Relaxed point defects in FeSi64 (P-43m)

Each is one defect in a periodic cell, named by the atoms that it adds and removes. Nearby atoms may have rearranged, and its site needn't be the most stable one. Unless it was free, the lattice is the bulk crystal's, which may come from another functional.

One interstitial H atom (Fe2HSi128, net moment 1 μB), relaxed in r2SCAN with the lattice free:
131
Lattice="-10.8977 0.0076 -0.0076 0 10.8959 10.8959 10.8825 21.7922 -0.0003" pbc="T T T"
Si 2.718 10.875 0.016
Fe 0.544 10.395 0.496
Si -4.08 1.37 1.346
Si -6.793 4.092 1.342
Si -1.367 4.086 1.347
Si -4.069 6.817 1.348
Si -1.429 9.566 1.324
Si -4.117 12.289 1.341
Si -1.394 15.023 1.343
Si 4.085 15.005 1.346
Si 1.351 17.728 1.347
Si 6.794 17.726 1.346
Si 4.062 20.442 1.344
Si -9.515 1.397 1.364
Si 1.37 6.78 1.354
Si -6.784 9.537 1.354
H 1.328 9.531 1.36
Si 1.321 12.386 1.4
Si 9.509 20.42 1.367
Si -8.152 2.745 2.722
Si -2.731 2.736 2.708
Si 0.004 5.436 2.713
Si -5.443 5.463 2.711
Si -2.699 8.171 2.72
Si 2.723 8.172 2.718
Si -5.434 10.901 2.715
Si -2.741 13.642 2.697
Si 2.762 13.638 2.732
Si -0.003 16.355 2.705
Si 5.444 16.361 2.713
Si 2.715 19.078 2.709
Si 8.16 19.063 2.724
Si -0.013 21.809 2.712
Si 5.433 21.8 2.699
Si 0.032 10.926 2.758
Si -9.535 4.094 4.072
Si -4.087 4.097 4.074
Si -6.811 6.819 4.072
Si -1.34 6.81 4.081
Si -4.069 9.543 4.074
Si 1.37 9.537 4.111
Si -6.802 12.253 4.08
Si -1.384 12.273 4.056
Si -4.095 14.999 4.067
Si 1.358 14.986 4.07
Si -1.361 17.713 4.073
Si 4.074 17.716 4.071
Si 1.351 20.44 4.059
Si 6.794 20.441 4.061
Si 4.081 23.156 4.075
Si 9.512 23.166 4.062
Si -8.173 5.457 5.434
Si -2.721 5.456 5.435
Si -5.443 8.18 5.428
Si -2.723 10.911 5.439
Si -5.449 13.633 5.434
Si -0.007 13.621 5.426
Si -2.728 16.354 5.433
Si 2.715 16.353 5.434
Si -0.003 19.082 5.432
Si 5.444 19.074 5.426
Si 2.709 21.797 5.427
Si 8.146 21.804 5.421
Si -0.02 24.527 5.421
Si 5.436 24.526 5.438
Si 0.004 8.177 5.455
Si -8.167 10.906 5.453
Si -9.535 6.818 6.796
Si -4.087 6.816 6.794
Si -6.793 9.549 6.799
Si -1.367 9.544 6.805
Si -4.09 12.266 6.798
Si 1.36 12.27 6.802
Si -1.354 14.995 6.791
Si 4.082 14.991 6.795
Si -4.095 17.72 6.787
Si 1.358 17.717 6.8
Si -1.394 20.444 6.764
Si 4.085 20.44 6.781
Si 1.345 23.171 6.777
Si 6.795 23.161 6.803
Si 4.068 25.886 6.797
Si 9.525 25.885 6.797
Si -8.152 8.169 8.146
Si -2.732 13.642 8.145
Si -2.741 19.089 8.145
Si 2.762 19.055 8.149
Si -0.031 21.805 8.11
Si -2.731 8.182 8.154
Si -5.446 10.911 8.169
Si 0.002 10.902 8.155
Si 2.722 13.631 8.156
Si -5.449 16.353 8.154
Si -0.007 16.361 8.166
Si 5.415 21.808 8.16
Si 2.694 24.53 8.153
Si 8.165 24.523 8.16
Si 5.436 27.244 8.157
Si -0.02 27.261 8.155
Si 1.321 20.387 9.4
Si -9.515 9.527 9.494
Si -4.08 9.544 9.521
Si -6.824 12.273 9.514
Si -1.378 12.283 9.503
Si -4.09 14.989 9.521
Si 1.36 14.984 9.517
Si -6.802 17.706 9.533
Si -1.384 17.73 9.514
Si -4.117 20.445 9.497
Si -1.371 23.161 9.521
Si 4.03 23.158 9.524
Si 1.345 25.906 9.512
Si 6.795 25.88 9.521
Si 4.081 28.608 9.527
Si 9.512 28.621 9.516
Si -8.172 10.909 10.878
Si -2.725 10.902 10.885
Fe 0.006 10.901 10.885
Si -5.446 13.618 10.876
Si 0.002 13.632 10.885
Si -8.167 16.334 10.881
Si -2.723 16.348 10.876
Si 0.032 19.029 10.86
Si -5.434 19.072 10.886
Si -2.781 21.818 10.864
Si 5.415 24.523 10.875
Si -0.031 24.573 10.878
Si 2.709 27.255 10.886
Si 8.146 27.261 10.878
Si -0.013 29.97 10.874
Si 5.433 29.984 10.883
